Relaxed crystal structures

Tm2Co3Os (P63/mmc), relaxed in revTPSS:
{"group": "P6_3/mmc", "cell": {"a": 5.005, "c": 8.195}, "sites": [["Tm", "4f", "1/3", "2/3", 0.0645], ["Co", "6h", 0.8317, 0.6634, 0.25], ["Os", "2a", 0, 0, 0]]}
